Relaxed structures from a DFT study of H at the Σ5 (210)[001] symmetric tilt grain boundary in fcc Ir

They can include metastable forms and reference structures, such as a clean host or a free molecule. Learned potentials proposed many of the starting structures, and made any amorphous part.

A periodic cell (HIr150), relaxed in r2SCAN with the first 25 atoms held:
151
Lattice="9.6125 4.2988 0 0 8.5976 0 0 0 26.6006" pbc="T T T"
Ir 0 0.479 1.174
Ir 1.923 4.778 1.174
Ir 5.767 4.778 1.174
Ir 3.845 9.077 1.174
Ir 7.69 9.077 1.174
Ir 0 3.017 1.84
Ir 3.845 3.017 1.84
Ir 1.923 7.316 1.84
Ir 5.767 7.316 1.84
Ir 7.69 11.615 1.84
Ir 0 2.996 24.702
Ir 3.845 2.996 24.702
Ir 1.923 7.295 24.702
Ir 5.767 7.295 24.702
Ir 7.69 11.594 24.702
Ir 0 0.45 25.368
Ir 1.923 4.749 25.368
Ir 5.767 4.749 25.368
Ir 3.845 9.048 25.368
Ir 7.69 9.048 25.368
Ir 1.922 2.208 26.577
Ir 0 6.507 26.577
Ir 3.845 6.507 26.577
Ir 7.69 6.507 26.577
Ir 5.767 10.806 26.577
Ir 1.922 1.298 2.747
Ir 0 5.598 2.745
Ir 3.845 5.598 2.746
Ir 7.69 5.598 2.747
Ir 5.768 9.896 2.746
Ir 1.922 3.856 3.642
Ir 5.767 3.856 3.642
Ir 0 8.155 3.643
Ir 3.845 8.155 3.643
Ir 7.69 8.155 3.642
Ir 0 2.155 4.45
Ir 3.845 2.155 4.45
Ir 1.923 6.454 4.45
Ir 5.768 6.454 4.451
Ir 7.69 10.752 4.45
Ir 3.845 4.73 5.322
Ir 7.689 4.729 5.324
Ir 1.922 9.027 5.324
Ir 5.768 9.028 5.324
Ir 9.611 9.029 5.322
Ir 1.923 3.014 6.219
Ir 5.767 3.013 6.226
Ir 0 7.312 6.227
Ir 3.845 7.312 6.228
Ir 7.691 7.312 6.226
Ir 0 1.304 7.005
Ir 1.923 5.604 7.003
Ir 5.768 5.604 7.006
Ir 3.845 9.902 7.006
Ir 7.689 9.902 7.006
Ir 0.002 3.887 7.906
Ir 3.845 3.887 7.907
Ir 7.691 3.886 7.91
Ir 1.923 8.185 7.91
Ir 5.767 8.185 7.911
Ir 1.922 2.166 8.773
Ir 0.001 6.46 8.783
Ir 3.845 6.461 8.784
Ir 7.691 6.46 8.782
Ir 5.767 10.758 8.782
Ir 0.003 0.46 9.594
Ir 1.923 4.759 9.584
Ir 5.766 4.759 9.591
Ir 3.839 9.06 9.595
Ir 7.692 9.057 9.591
Ir 0.004 3.022 10.476
Ir 3.845 3.022 10.48
Ir 1.923 7.312 10.492
Ir 5.771 7.314 10.483
Ir 7.684 11.612 10.479
Ir 1.934 1.291 11.388
Ir 3.848 5.594 11.398
Ir 7.686 5.59 11.392
Ir 5.77 9.89 11.396
Ir 9.611 9.89 11.396
Ir 5.767 3.836 12.062
Ir 1.926 3.863 12.066
Ir 3.857 8.131 12.067
Ir 7.692 8.134 12.062
Ir 9.594 12.418 12.063
H 1.602 1.355 13.246
Ir 3.892 2.11 13.273
Ir 1.921 6.388 13.272
Ir 5.772 6.377 13.271
Ir 9.569 6.401 13.272
Ir 7.689 10.675 13.271
Ir 1.928 3.845 14.472
Ir 5.77 3.819 14.477
Ir 3.857 8.115 14.472
Ir 7.694 8.118 14.477
Ir 9.598 12.403 14.476
Ir 0 5.578 15.145
Ir 3.849 5.582 15.143
Ir 5.772 9.877 15.145
Ir 1.935 1.28 15.157
Ir 7.687 5.578 15.15
Ir 1.925 7.298 16.048
Ir 0.005 3.009 16.063
Ir 3.846 3.008 16.059
Ir 5.772 7.3 16.057
Ir 7.686 11.598 16.06
Ir 0.004 0.443 16.944
Ir 5.768 4.742 16.947
Ir 3.841 9.043 16.943
Ir 7.692 9.04 16.947
Ir 1.924 4.741 16.953
Ir 1.923 2.147 17.767
Ir 0.002 6.442 17.758
Ir 3.846 6.443 17.757
Ir 7.692 6.442 17.759
Ir 5.768 10.74 17.758
Ir 0.003 3.869 18.634
Ir 3.846 3.87 18.634
Ir 7.692 3.869 18.631
Ir 1.924 8.167 18.63
Ir 5.768 8.168 18.63
Ir 0 1.284 19.533
Ir 1.923 5.584 19.536
Ir 5.768 5.584 19.532
Ir 3.845 9.882 19.533
Ir 7.69 9.883 19.533
Ir 1.924 2.993 20.319
Ir 5.769 2.992 20.313
Ir 0.002 7.291 20.312
Ir 3.847 7.291 20.312
Ir 7.693 7.291 20.313
Ir -0.001 4.708 21.218
Ir 3.846 4.708 21.218
Ir 7.69 4.707 21.216
Ir 1.922 9.006 21.217
Ir 5.768 9.006 21.216
Ir 0 2.132 22.09
Ir 3.846 2.132 22.09
Ir 1.923 6.432 22.09
Ir 5.768 6.432 22.09
Ir 7.691 10.73 22.09
Ir 1.923 3.832 22.897
Ir 5.768 3.832 22.897
Ir 0 8.131 22.897
Ir 3.846 8.131 22.896
Ir 7.691 8.131 22.897
Ir 1.922 1.276 23.792
Ir 0 5.575 23.793
Ir 3.845 5.575 23.793
Ir 7.69 5.575 23.792
Ir 5.768 9.873 23.792

A periodic cell (HIr150), relaxed in r2SCAN with the first 25 atoms held:
151
Lattice="9.6125 4.2988 0 0 8.5976 0 0 0 26.6006" pbc="T T T"
Ir 0 0.479 1.174
Ir 1.923 4.778 1.174
Ir 5.767 4.778 1.174
Ir 3.845 9.077 1.174
Ir 7.69 9.077 1.174
Ir 0 3.017 1.84
Ir 3.845 3.017 1.84
Ir 1.923 7.316 1.84
Ir 5.767 7.316 1.84
Ir 7.69 11.615 1.84
Ir 0 2.996 24.702
Ir 3.845 2.996 24.702
Ir 1.923 7.295 24.702
Ir 5.767 7.295 24.702
Ir 7.69 11.594 24.702
Ir 0 0.45 25.368
Ir 1.923 4.749 25.368
Ir 5.767 4.749 25.368
Ir 3.845 9.048 25.368
Ir 7.69 9.048 25.368
Ir 1.922 2.208 26.577
Ir 0 6.507 26.577
Ir 3.845 6.507 26.577
Ir 7.69 6.507 26.577
Ir 5.767 10.806 26.577
Ir 1.922 1.3 2.746
Ir 0 5.598 2.746
Ir 3.845 5.599 2.745
Ir 7.69 5.599 2.745
Ir 5.767 9.897 2.746
Ir 1.923 3.857 3.642
Ir 5.767 3.857 3.641
Ir 0 8.156 3.642
Ir 3.845 8.157 3.642
Ir 7.69 8.157 3.642
Ir 1.923 6.455 4.449
Ir 5.767 6.456 4.448
Ir 0 2.156 4.45
Ir 3.845 2.156 4.45
Ir 7.69 10.754 4.45
Ir 0 4.73 5.323
Ir 3.844 4.731 5.323
Ir 7.689 4.731 5.322
Ir 1.922 9.03 5.323
Ir 5.767 9.029 5.323
Ir 1.923 3.015 6.225
Ir 5.767 3.015 6.224
Ir 0 7.314 6.225
Ir 3.845 7.315 6.225
Ir 7.689 7.314 6.225
Ir 0 1.308 7.005
Ir 1.922 5.606 7.004
Ir 5.768 5.607 7.001
Ir 3.845 9.904 7.005
Ir 7.69 9.905 7.004
Ir 0 3.89 7.91
Ir 3.845 3.89 7.906
Ir 7.69 3.889 7.905
Ir 1.923 8.188 7.908
Ir 5.768 8.188 7.909
Ir 1.921 2.165 8.782
Ir 0.002 6.463 8.779
Ir 3.846 6.465 8.779
Ir 7.691 6.466 8.78
Ir 5.767 10.763 8.782
Ir -0.001 0.463 9.588
Ir 1.923 4.765 9.589
Ir 5.768 4.766 9.579
Ir 3.846 9.063 9.592
Ir 7.688 9.063 9.59
Ir 3.841 3.023 10.469
Ir 1.921 7.318 10.485
Ir 5.768 7.32 10.488
Ir 9.608 7.317 10.482
Ir 7.696 11.615 10.474
Ir 1.914 1.293 11.391
Ir -0.001 5.598 11.398
Ir 3.839 5.602 11.382
Ir 7.696 5.603 11.392
Ir 5.772 9.894 11.383
Ir 5.8 3.868 12.046
Ir 1.909 3.842 12.06
Ir 3.844 8.137 12.062
Ir 7.691 8.146 12.065
Ir 9.611 12.439 12.065
Ir 3.762 2.054 13.275
H 4.369 3.652 13.261
Ir 1.922 6.381 13.272
Ir 5.777 6.404 13.271
Ir 9.61 6.388 13.271
Ir 7.685 10.696 13.271
Ir 1.909 3.822 14.48
Ir 5.798 3.844 14.493
Ir -0.001 8.12 14.474
Ir 3.845 8.116 14.477
Ir 7.691 8.124 14.474
Ir 0 5.583 15.143
Ir 7.696 5.586 15.148
Ir 1.914 1.277 15.151
Ir 3.84 5.586 15.159
Ir 5.773 9.878 15.158
Ir 3.841 3.005 16.07
Ir 1.922 7.301 16.054
Ir 5.768 7.302 16.052
Ir 9.609 7.3 16.058
Ir 7.696 11.598 16.065
Ir 0 0.442 16.95
Ir 1.923 4.744 16.948
Ir 3.846 9.042 16.945
Ir 7.689 9.042 16.947
Ir 5.769 4.744 16.958
Ir 1.921 2.143 17.758
Ir 0.002 6.442 17.761
Ir 3.846 6.443 17.762
Ir 7.691 6.444 17.761
Ir 5.767 10.742 17.759
Ir 0 3.869 18.631
Ir 3.845 3.87 18.635
Ir 7.69 3.869 18.636
Ir 1.924 8.167 18.633
Ir 5.768 8.168 18.632
Ir 0 1.285 19.534
Ir 1.921 5.584 19.535
Ir 5.767 5.584 19.537
Ir 3.844 9.882 19.534
Ir 7.69 9.882 19.534
Ir 1.924 2.992 20.314
Ir 5.768 2.992 20.315
Ir 0.001 7.29 20.314
Ir 3.846 7.291 20.314
Ir 7.69 7.29 20.314
Ir 0 4.707 21.217
Ir 3.844 4.707 21.218
Ir 7.689 4.707 21.218
Ir 1.922 9.006 21.217
Ir 5.767 9.006 21.217
Ir 0 2.133 22.09
Ir 3.845 2.133 22.09
Ir 1.923 6.432 22.091
Ir 5.768 6.432 22.092
Ir 7.691 10.73 22.09
Ir 1.923 3.832 22.897
Ir 5.768 3.832 22.898
Ir 0 8.131 22.897
Ir 3.845 8.132 22.897
Ir 7.69 8.132 22.897
Ir 1.922 1.276 23.793
Ir 0 5.575 23.793
Ir 3.845 5.575 23.793
Ir 7.69 5.575 23.794
Ir 5.767 9.873 23.792

A periodic cell (HIr150), relaxed in r2SCAN with the first 25 atoms held:
151
Lattice="9.6125 4.2988 0 0 8.5976 0 0 0 26.6006" pbc="T T T"
Ir 0 0.479 1.174
Ir 1.923 4.778 1.174
Ir 5.767 4.778 1.174
Ir 3.845 9.077 1.174
Ir 7.69 9.077 1.174
Ir 0 3.017 1.84
Ir 3.845 3.017 1.84
Ir 1.923 7.316 1.84
Ir 5.767 7.316 1.84
Ir 7.69 11.615 1.84
Ir 0 2.996 24.702
Ir 3.845 2.996 24.702
Ir 1.923 7.295 24.702
Ir 5.767 7.295 24.702
Ir 7.69 11.594 24.702
Ir 0 0.45 25.368
Ir 1.923 4.749 25.368
Ir 5.767 4.749 25.368
Ir 3.845 9.048 25.368
Ir 7.69 9.048 25.368
Ir 1.922 2.208 26.577
Ir 0 6.507 26.577
Ir 3.845 6.507 26.577
Ir 7.69 6.507 26.577
Ir 5.767 10.806 26.577
Ir 1.922 1.3 2.745
Ir 0 5.598 2.746
Ir 3.845 5.598 2.747
Ir 7.69 5.598 2.746
Ir 5.768 9.897 2.745
Ir 1.922 3.858 3.642
Ir 5.768 3.858 3.642
Ir 0 8.156 3.642
Ir 3.845 8.156 3.641
Ir 7.69 8.156 3.642
Ir 0 2.156 4.449
Ir 3.845 2.157 4.448
Ir 1.922 6.455 4.45
Ir 5.768 6.455 4.45
Ir 7.69 10.754 4.45
Ir -0.001 4.73 5.324
Ir 3.845 4.73 5.323
Ir 7.69 4.73 5.323
Ir 1.922 9.029 5.323
Ir 5.767 9.03 5.322
Ir 1.923 3.016 6.225
Ir 5.767 3.015 6.225
Ir 0 7.314 6.226
Ir 3.845 7.314 6.224
Ir 7.69 7.314 6.225
Ir -0.001 1.308 7.004
Ir 1.922 5.605 7.004
Ir 5.768 5.605 7.004
Ir 3.845 9.905 7.001
Ir 7.69 9.905 7.005
Ir 0.001 3.888 7.909
Ir 3.845 3.889 7.909
Ir 7.69 3.889 7.91
Ir 1.923 8.188 7.906
Ir 5.768 8.187 7.906
Ir 1.923 2.166 8.779
Ir 3.845 6.464 8.782
Ir 7.693 6.463 8.779
Ir 5.768 10.765 8.78
Ir 9.611 10.762 8.782
Ir 0 0.466 9.589
Ir 1.923 4.764 9.592
Ir 5.766 4.765 9.591
Ir 3.846 9.064 9.579
Ir 7.69 9.061 9.588
Ir 3.845 3.02 10.487
Ir 1.919 7.321 10.469
Ir 5.773 7.315 10.475
Ir 9.611 7.317 10.486
Ir 7.686 11.615 10.482
Ir 1.916 1.303 11.383
Ir 3.849 5.595 11.383
Ir 7.69 5.598 11.399
Ir 5.773 9.902 11.392
Ir 9.604 9.89 11.391
Ir 3.876 8.167 12.046
Ir 1.922 3.838 12.062
Ir 5.768 3.846 12.066
Ir 7.688 8.14 12.065
Ir 9.599 12.439 12.059
Ir -0.001 2.082 13.272
Ir 3.855 2.105 13.272
Ir 1.841 6.353 13.275
Ir 5.762 6.396 13.272
H 2.449 7.953 13.262
Ir 7.687 10.686 13.271
Ir 1.922 3.817 14.477
Ir 5.769 3.825 14.475
Ir 3.875 8.142 14.494
Ir 7.69 8.119 14.474
Ir 9.6 12.42 14.48
Ir 7.689 5.583 15.143
Ir 5.774 9.885 15.149
Ir 1.918 1.287 15.16
Ir 3.85 5.579 15.157
Ir 9.604 9.876 15.152
Ir -0.001 3.003 16.055
Ir 3.845 3.004 16.052
Ir 1.919 7.304 16.071
Ir 5.773 7.299 16.064
Ir 7.686 11.599 16.058
Ir 0 0.444 16.948
Ir 1.924 4.742 16.945
Ir 5.766 4.742 16.947
Ir 7.69 9.039 16.95
Ir 3.846 9.043 16.958
Ir 1.924 2.144 17.762
Ir 3.845 6.443 17.759
Ir 7.692 6.441 17.761
Ir 5.768 10.743 17.761
Ir 9.611 10.741 17.759
Ir 0.001 3.869 18.633
Ir 3.845 3.869 18.632
Ir 7.69 3.869 18.632
Ir 1.923 8.168 18.635
Ir 5.768 8.167 18.636
Ir -0.001 1.285 19.535
Ir 1.922 5.582 19.534
Ir 5.767 5.583 19.534
Ir 3.845 9.883 19.537
Ir 7.69 9.882 19.533
Ir 1.924 2.992 20.314
Ir 5.768 2.991 20.315
Ir 0.001 7.29 20.314
Ir 3.846 7.29 20.315
Ir 7.691 7.29 20.314
Ir 0 4.707 21.217
Ir 3.845 4.707 21.217
Ir 7.69 4.707 21.217
Ir 1.922 9.006 21.218
Ir 5.767 9.006 21.218
Ir 0 2.133 22.091
Ir 3.845 2.133 22.092
Ir 1.923 6.431 22.09
Ir 5.768 6.431 22.09
Ir 7.69 10.73 22.09
Ir 1.922 3.833 22.898
Ir 5.768 3.833 22.897
Ir 0 8.131 22.897
Ir 3.845 8.131 22.898
Ir 7.69 8.131 22.897
Ir 1.922 1.276 23.794
Ir 0 5.575 23.793
Ir 3.845 5.575 23.792
Ir 7.689 5.575 23.793
Ir 5.768 9.874 23.794

A periodic cell (HIr150), relaxed in r2SCAN with the first 25 atoms held:
151
Lattice="9.6125 4.2988 0 0 8.5976 0 0 0 26.6006" pbc="T T T"
Ir 0 0.479 1.174
Ir 1.923 4.778 1.174
Ir 5.767 4.778 1.174
Ir 3.845 9.077 1.174
Ir 7.69 9.077 1.174
Ir 0 3.017 1.84
Ir 3.845 3.017 1.84
Ir 1.923 7.316 1.84
Ir 5.767 7.316 1.84
Ir 7.69 11.615 1.84
Ir 0 2.996 24.702
Ir 3.845 2.996 24.702
Ir 1.923 7.295 24.702
Ir 5.767 7.295 24.702
Ir 7.69 11.594 24.702
Ir 0 0.45 25.368
Ir 1.923 4.749 25.368
Ir 5.767 4.749 25.368
Ir 3.845 9.048 25.368
Ir 7.69 9.048 25.368
Ir 1.922 2.208 26.577
Ir 0 6.507 26.577
Ir 3.845 6.507 26.577
Ir 7.69 6.507 26.577
Ir 5.767 10.806 26.577
Ir 1.922 1.3 2.746
Ir 0 5.598 2.746
Ir 3.845 5.599 2.746
Ir 7.69 5.599 2.746
Ir 5.767 9.897 2.747
Ir 1.922 3.857 3.642
Ir 5.767 3.857 3.642
Ir 0 8.156 3.642
Ir 3.845 8.156 3.643
Ir 7.69 8.156 3.643
Ir 0 2.156 4.45
Ir 3.844 2.156 4.45
Ir 1.922 6.455 4.45
Ir 5.767 6.455 4.45
Ir 7.69 10.754 4.45
Ir 0 4.73 5.324
Ir 3.843 4.732 5.322
Ir 7.69 4.731 5.322
Ir 1.921 9.029 5.324
Ir 5.767 9.029 5.324
Ir 1.923 3.015 6.226
Ir 5.767 3.016 6.22
Ir -0.001 7.314 6.226
Ir 3.845 7.314 6.227
Ir 7.69 7.314 6.228
Ir 0 1.307 7.006
Ir 1.921 5.606 7.006
Ir 5.767 5.606 7.003
Ir 3.844 9.903 7.005
Ir 7.69 9.904 7.006
Ir -0.001 3.889 7.91
Ir 3.846 3.889 7.907
Ir 7.69 3.889 7.907
Ir 1.923 8.187 7.91
Ir 5.767 8.187 7.91
Ir 1.923 2.163 8.782
Ir 3.845 6.463 8.783
Ir 7.69 6.464 8.784
Ir 5.766 10.766 8.773
Ir 9.611 10.76 8.782
Ir 1.923 4.761 9.591
Ir 5.767 4.761 9.585
Ir 9.611 4.762 9.591
Ir 3.848 9.061 9.593
Ir 7.684 9.063 9.595
Ir 0.003 3.018 10.483
Ir 3.848 3.025 10.477
Ir 1.916 7.316 10.479
Ir 5.768 7.315 10.492
Ir 7.689 11.622 10.481
Ir 1.917 1.294 11.391
Ir 0.002 5.594 11.396
Ir 3.842 5.594 11.396
Ir 7.692 5.597 11.398
Ir 5.778 9.892 11.386
Ir 1.924 3.838 12.062
Ir 5.77 3.865 12.066
Ir 3.826 8.123 12.063
Ir 7.701 8.134 12.067
Ir 9.611 12.436 12.062
Ir 0.003 2.08 13.271
Ir 3.801 2.104 13.27
Ir 1.922 6.379 13.271
Ir 5.766 6.391 13.271
H 5.449 9.956 13.264
Ir 7.736 10.709 13.271
Ir 1.925 3.822 14.478
Ir 5.772 3.848 14.473
Ir 0.001 8.12 14.477
Ir 3.83 8.106 14.476
Ir 7.702 8.117 14.472
Ir 1.919 1.281 15.149
Ir 0.004 5.58 15.145
Ir 3.844 5.58 15.145
Ir 7.693 5.583 15.143
Ir 5.779 9.879 15.154
Ir 5.769 7.3 16.048
Ir 0.004 3.003 16.056
Ir 3.849 3.01 16.063
Ir 1.918 7.301 16.06
Ir 7.691 11.607 16.058
Ir 0 0.444 16.947
Ir 1.924 4.743 16.947
Ir 3.849 9.042 16.944
Ir 7.685 9.044 16.943
Ir 5.769 4.743 16.953
Ir 1.924 2.145 17.758
Ir 0 6.442 17.758
Ir 3.846 6.444 17.757
Ir 7.691 6.445 17.756
Ir 5.767 10.747 17.767
Ir 0 3.87 18.63
Ir 3.847 3.871 18.634
Ir 7.691 3.871 18.633
Ir 1.924 8.169 18.631
Ir 5.768 8.169 18.63
Ir 0 1.287 19.532
Ir 1.922 5.585 19.533
Ir 5.768 5.585 19.536
Ir 3.845 9.883 19.533
Ir 7.69 9.883 19.533
Ir 1.925 2.993 20.313
Ir 5.769 2.994 20.319
Ir 0.001 7.292 20.313
Ir 3.846 7.292 20.312
Ir 7.691 7.292 20.311
Ir 0 4.708 21.216
Ir 3.844 4.709 21.217
Ir 7.691 4.709 21.218
Ir 1.922 9.007 21.216
Ir 5.767 9.007 21.216
Ir 0.001 2.133 22.09
Ir 3.845 2.133 22.09
Ir 1.923 6.432 22.09
Ir 5.768 6.433 22.09
Ir 7.691 10.731 22.09
Ir 1.923 3.833 22.897
Ir 5.768 3.833 22.897
Ir 0 8.132 22.897
Ir 3.845 8.132 22.896
Ir 7.691 8.132 22.896
Ir 1.922 1.276 23.792
Ir 0 5.575 23.792
Ir 3.845 5.576 23.793
Ir 7.69 5.576 23.793
Ir 5.767 9.873 23.792

A periodic cell (HIr150), relaxed in r2SCAN with the first 25 atoms held:
151
Lattice="9.6125 4.2988 0 0 8.5976 0 0 0 26.6006" pbc="T T T"
Ir 0 0.479 1.174
Ir 1.923 4.778 1.174
Ir 5.767 4.778 1.174
Ir 3.845 9.077 1.174
Ir 7.69 9.077 1.174
Ir 0 3.017 1.84
Ir 3.845 3.017 1.84
Ir 1.923 7.316 1.84
Ir 5.767 7.316 1.84
Ir 7.69 11.615 1.84
Ir 0 2.996 24.702
Ir 3.845 2.996 24.702
Ir 1.923 7.295 24.702
Ir 5.767 7.295 24.702
Ir 7.69 11.594 24.702
Ir 0 0.45 25.368
Ir 1.923 4.749 25.368
Ir 5.767 4.749 25.368
Ir 3.845 9.048 25.368
Ir 7.69 9.048 25.368
Ir 1.922 2.208 26.577
Ir 0 6.507 26.577
Ir 3.845 6.507 26.577
Ir 7.69 6.507 26.577
Ir 5.767 10.806 26.577
Ir 1.92 1.303 2.745
Ir 3.842 5.604 2.742
Ir 7.687 5.603 2.745
Ir 5.766 9.901 2.745
Ir 9.61 9.902 2.744
Ir 1.919 3.864 3.639
Ir 5.762 3.863 3.641
Ir 3.84 8.163 3.642
Ir 7.686 8.163 3.642
Ir 9.607 12.462 3.641
Ir 3.839 2.164 4.447
Ir 1.917 6.464 4.446
Ir 5.761 6.464 4.447
Ir 9.607 6.464 4.449
Ir 7.685 10.762 4.449
Ir 3.838 4.743 5.319
Ir 7.682 4.742 5.32
Ir 1.914 9.04 5.322
Ir 5.761 9.04 5.322
Ir 9.605 9.041 5.319
Ir 1.912 3.03 6.219
Ir 5.758 3.028 6.219
Ir 3.837 7.329 6.225
Ir 7.682 7.329 6.225
Ir 9.602 11.627 6.225
Ir 1.911 5.626 6.994
Ir 5.76 5.624 6.999
Ir 9.602 5.621 7.002
Ir 3.834 9.92 7.002
Ir 7.68 9.922 7.005
Ir 3.832 3.917 7.887
Ir 7.679 3.909 7.909
Ir 1.913 8.204 7.908
Ir 5.757 8.207 7.91
Ir 9.602 8.209 7.906
Ir 1.907 2.185 8.771
Ir 3.831 6.488 8.784
Ir 7.674 6.484 8.778
Ir 5.756 10.782 8.776
Ir 9.597 10.784 8.779
Ir 1.908 4.787 9.573
Ir 5.755 4.79 9.585
Ir 9.598 4.785 9.586
Ir 3.832 9.085 9.596
Ir 7.673 9.084 9.59
Ir 3.851 3.084 10.415
Ir 1.91 7.336 10.49
Ir 5.755 7.342 10.487
Ir 9.592 7.34 10.475
Ir 7.67 11.633 10.481
Ir 1.853 1.282 11.367
Ir 3.837 5.62 11.403
Ir 7.675 5.616 11.398
Ir 5.755 9.916 11.408
Ir 9.586 9.918 11.391
H 3.085 2.468 12.013
Ir 1.853 3.938 12.076
Ir 5.761 3.876 12.069
Ir 3.839 8.166 12.072
Ir 7.674 8.162 12.071
Ir 9.58 12.455 12.07
Ir 1.931 6.399 13.289
Ir 5.764 6.385 13.283
Ir 9.598 6.385 13.29
Ir 7.697 10.684 13.272
Ir 3.93 2.029 13.478
Ir 1.945 3.784 14.483
Ir 5.79 3.791 14.483
Ir 0.017 8.099 14.479
Ir 3.861 8.083 14.489
Ir 7.705 8.096 14.481
Ir 0.017 5.56 15.147
Ir 3.858 5.555 15.146
Ir 7.698 5.561 15.147
Ir 1.924 1.257 15.166
Ir 5.818 9.85 15.184
Ir 0.013 2.982 16.058
Ir 3.865 2.974 16.067
Ir 1.934 7.277 16.058
Ir 5.782 7.276 16.062
Ir 7.712 11.581 16.063
Ir 1.939 4.716 16.948
Ir 5.778 4.718 16.949
Ir 0.011 0.419 16.952
Ir 3.858 9.014 16.957
Ir 7.712 9.013 16.957
Ir 1.936 2.123 17.767
Ir 0.016 6.418 17.763
Ir 3.857 6.42 17.762
Ir 7.703 6.419 17.762
Ir 5.783 10.719 17.771
Ir 0.016 3.848 18.64
Ir 7.7 3.849 18.638
Ir 3.857 3.853 18.645
Ir 1.933 8.149 18.635
Ir 5.779 8.147 18.637
Ir 0.01 1.268 19.536
Ir 1.932 5.566 19.534
Ir 5.776 5.567 19.535
Ir 3.854 9.866 19.537
Ir 7.7 9.865 19.537
Ir 1.934 2.977 20.318
Ir 5.777 2.978 20.32
Ir 0.01 7.276 20.316
Ir 3.854 7.276 20.316
Ir 7.7 7.276 20.316
Ir 0.007 4.696 21.22
Ir 3.852 4.699 21.225
Ir 7.696 4.696 21.219
Ir 1.929 8.995 21.219
Ir 5.774 8.995 21.219
Ir 0.005 2.124 22.092
Ir 3.851 2.124 22.092
Ir 1.927 6.423 22.092
Ir 5.774 6.423 22.092
Ir 7.696 10.722 22.092
Ir 1.927 3.825 22.9
Ir 5.773 3.826 22.901
Ir 0.004 8.124 22.898
Ir 3.849 8.125 22.898
Ir 7.695 8.124 22.899
Ir 1.924 1.272 23.794
Ir 0.002 5.571 23.794
Ir 3.847 5.571 23.794
Ir 7.692 5.571 23.794
Ir 5.77 9.87 23.794

A periodic cell (HIr149), relaxed in r2SCAN with the first 25 atoms held:
150
Lattice="9.6125 4.2988 0 0 8.5976 0 0 0 26.6006" pbc="T T T"
Ir 0 0.479 1.174
Ir 1.923 4.778 1.174
Ir 5.767 4.778 1.174
Ir 3.845 9.077 1.174
Ir 7.69 9.077 1.174
Ir 0 3.017 1.84
Ir 3.845 3.017 1.84
Ir 1.923 7.316 1.84
Ir 5.767 7.316 1.84
Ir 7.69 11.615 1.84
Ir 0 2.996 24.702
Ir 3.845 2.996 24.702
Ir 1.923 7.295 24.702
Ir 5.767 7.295 24.702
Ir 7.69 11.594 24.702
Ir 0 0.45 25.368
Ir 1.923 4.749 25.368
Ir 5.767 4.749 25.368
Ir 3.845 9.048 25.368
Ir 7.69 9.048 25.368
Ir 1.922 2.208 26.577
Ir 0 6.507 26.577
Ir 3.845 6.507 26.577
Ir 7.69 6.507 26.577
Ir 5.767 10.806 26.577
Ir 1.923 1.299 2.756
Ir 0.002 5.598 2.759
Ir 3.846 5.598 2.759
Ir 7.691 5.6 2.755
Ir 5.768 9.899 2.755
Ir 1.925 3.861 3.655
Ir 5.769 3.862 3.653
Ir 0.003 8.158 3.655
Ir 3.846 8.158 3.655
Ir 7.693 8.161 3.653
Ir 0.003 2.16 4.462
Ir 3.846 2.16 4.462
Ir 1.924 6.455 4.473
Ir 5.772 6.459 4.463
Ir 7.691 10.757 4.463
Ir 0.004 4.735 5.346
Ir 3.848 4.735 5.344
Ir 7.694 4.736 5.338
Ir 1.925 9.033 5.341
Ir 5.77 9.034 5.338
Ir 5.769 3.023 6.246
Ir 3.849 7.317 6.25
Ir 7.697 7.321 6.248
Ir 1.927 3.022 6.251
Ir 0.004 7.317 6.251
Ir 0.006 1.314 7.023
Ir 5.776 5.614 7.026
Ir 3.848 9.912 7.023
Ir 7.69 9.912 7.025
Ir 1.928 5.606 7.054
Ir 0.009 3.896 7.946
Ir 3.85 3.897 7.944
Ir 7.696 3.898 7.929
Ir 1.927 8.196 7.931
Ir 5.772 8.195 7.93
Ir 1.929 2.182 8.821
Ir 0.006 6.467 8.819
Ir 3.852 6.468 8.819
Ir 7.708 6.479 8.813
Ir 5.764 10.775 8.805
Ir 0.011 0.478 9.609
Ir 5.776 4.776 9.61
Ir 3.844 9.076 9.608
Ir 7.694 9.076 9.609
Ir 1.929 4.763 9.66
Ir 1.929 7.327 10.511
Ir 5.774 7.327 10.503
Ir 7.695 11.629 10.503
Ir 0.03 3.039 10.55
Ir 3.837 3.028 10.551
Ir 1.93 1.324 11.443
Ir 7.696 5.61 11.413
Ir 5.776 9.907 11.412
Ir 0.014 5.611 11.457
Ir 3.837 5.609 11.464
Ir 5.784 3.86 12.075
Ir 0.003 8.163 12.075
Ir 3.858 8.165 12.076
Ir 7.686 8.163 12.076
Ir 1.959 3.877 12.244
Ir 3.851 2.096 13.27
Ir 1.926 6.412 13.302
Ir 5.785 6.399 13.261
Ir 9.61 6.394 13.328
Ir 7.673 10.695 13.265
H 1.021 3.473 13.657
Ir 5.738 3.815 14.475
Ir 3.851 8.121 14.473
Ir 7.701 8.117 14.478
Ir 9.596 12.421 14.472
Ir 3.856 5.574 15.138
Ir 7.682 5.582 15.135
Ir 5.759 9.883 15.132
Ir 1.927 1.269 15.17
Ir 9.585 9.886 15.151
Ir 0.035 3.008 15.989
Ir 3.78 3.009 15.952
Ir 1.917 7.27 16.008
Ir 5.764 7.296 16.04
Ir 7.679 11.6 16.04
Ir 1.918 4.722 16.848
Ir 0 0.443 16.928
Ir 5.768 4.724 16.928
Ir 3.838 9.042 16.928
Ir 7.677 9.027 16.93
Ir 1.92 2.156 17.704
Ir 3.839 6.429 17.726
Ir 7.693 6.438 17.747
Ir 5.75 10.739 17.744
Ir 9.608 10.729 17.73
Ir 0.002 3.863 18.592
Ir 3.834 3.863 18.592
Ir 7.689 3.863 18.62
Ir 1.919 8.162 18.613
Ir 5.762 8.161 18.62
Ir 0.001 1.28 19.513
Ir 1.918 5.574 19.486
Ir 5.776 5.582 19.499
Ir 3.838 9.878 19.512
Ir 7.673 9.882 19.5
Ir 1.919 2.995 20.286
Ir 5.758 2.992 20.301
Ir 3.844 7.282 20.292
Ir 7.694 7.291 20.301
Ir 9.608 11.582 20.294
Ir 3.844 4.705 21.196
Ir 7.69 4.705 21.204
Ir 1.92 9.006 21.201
Ir 5.762 9.004 21.204
Ir 9.606 9.004 21.197
Ir -0.001 2.133 22.076
Ir 3.842 2.132 22.076
Ir 1.92 6.423 22.055
Ir 5.768 6.429 22.075
Ir 7.686 10.728 22.076
Ir 1.92 3.829 22.892
Ir 5.766 3.834 22.887
Ir 3.843 8.129 22.888
Ir 7.688 8.132 22.888
Ir 9.611 12.428 22.889
Ir 1.922 1.271 23.782
Ir 0 5.573 23.779
Ir 3.843 5.572 23.777
Ir 7.689 5.574 23.785
Ir 5.765 9.873 23.784
